Relaxed surfaces of LaGeBi (Cmcm)

Miller indices refer to the conventional cell with roughly a = 4.6 Å, b = 17.7 Å, c = 4.2 Å. A slab's termination, or an adsorbate's site, needn't be the most stable one. Unless it was free, the lattice is the bulk crystal's, which may come from another functional.

A (010) slab with Bi2 beyond the crystal's formula (Bi4Ge2La2), relaxed in r2SCAN+rVV10:
8
Lattice="4.2054 0 0 0 4.5508 0 0 0 24.6182" pbc="T T F"
Bi 3.154 0 7.408
Bi 1.051 2.275 8.135
La 1.051 0 10.574
Ge 3.154 2.275 11.528
Ge 1.051 2.275 13.09
La 3.154 0 14.044
Bi 3.154 2.275 16.483
Bi 1.051 0 17.21

A (010) slab with Bi2Ge2 beyond the crystal's formula (Bi6Ge6La4), relaxed in r2SCAN+rVV10:
16
Lattice="6.1964 0 0 0.4882 6.1771 0 0 0 24.6182" pbc="T T F"
Bi 5.475 0.354 7.585
Bi 3.047 3.836 7.585
Bi 6.182 3.368 8.213
Ge 3.589 6.175 8.887
La 4.043 2.342 10.583
La 1.177 5.42 10.583
Ge 0.957 2.317 11.521
Ge 4.269 5.438 11.531
Ge 2.385 0.772 13.097
Ge 5.758 3.827 13.087
La 5.496 0.747 14.035
La 2.653 3.846 14.035
Ge 6.438 3.091 15.731
Bi 3.845 5.897 16.406
Bi 4.064 2.735 17.033
Bi 0.784 5.43 17.033

A (010) slab with Bi2 beyond the crystal's formula (Bi6Ge4La4), relaxed in r2SCAN+rVV10:
14
Lattice="4.5508 0 0 0 8.4108 0 0 0 24.6182" pbc="T T F"
Bi 2.275 7.687 7.367
Bi 0 1.161 7.946
Bi 2.275 4.994 8.915
La 0 7.338 10.537
La 0 3.152 10.665
Ge 2.275 1.083 11.458
Ge 2.275 5.196 11.694
Ge 2.275 7.421 12.924
Ge 2.275 3.123 13.16
La 0 1.053 13.953
La 0 5.278 14.081
Bi 2.275 7.622 15.703
Bi 0 3.044 16.673
Bi 2.275 4.929 17.251

A (010) slab with Ge2La2 beyond the crystal's formula (Bi6Ge8La8), relaxed in r2SCAN+rVV10:
22
Lattice="4.5508 0 0 0 8.4108 0 0 0 33.297" pbc="T T F"
Bi 0 5.256 8.906
La 2.275 3.231 10.548
La 2.275 7.281 10.543
Ge 0 1.052 11.296
Ge 0 5.256 11.625
Ge 0 3.085 12.965
Ge 0 7.428 12.963
La 2.275 1.051 13.939
La 2.275 5.255 13.957
Bi 0 1.051 16.61
Bi 0 5.256 16.627
Bi 2.275 3.154 16.687
Bi 2.275 7.36 16.67
La 0 7.361 19.34
La 0 3.155 19.358
Ge 2.275 1.12 20.332
Ge 2.275 5.188 20.334
Ge 2.275 7.36 21.672
Ge 2.275 3.154 22.001
La 0 0.974 22.749
La 0 5.335 22.753
Bi 2.275 7.36 24.391
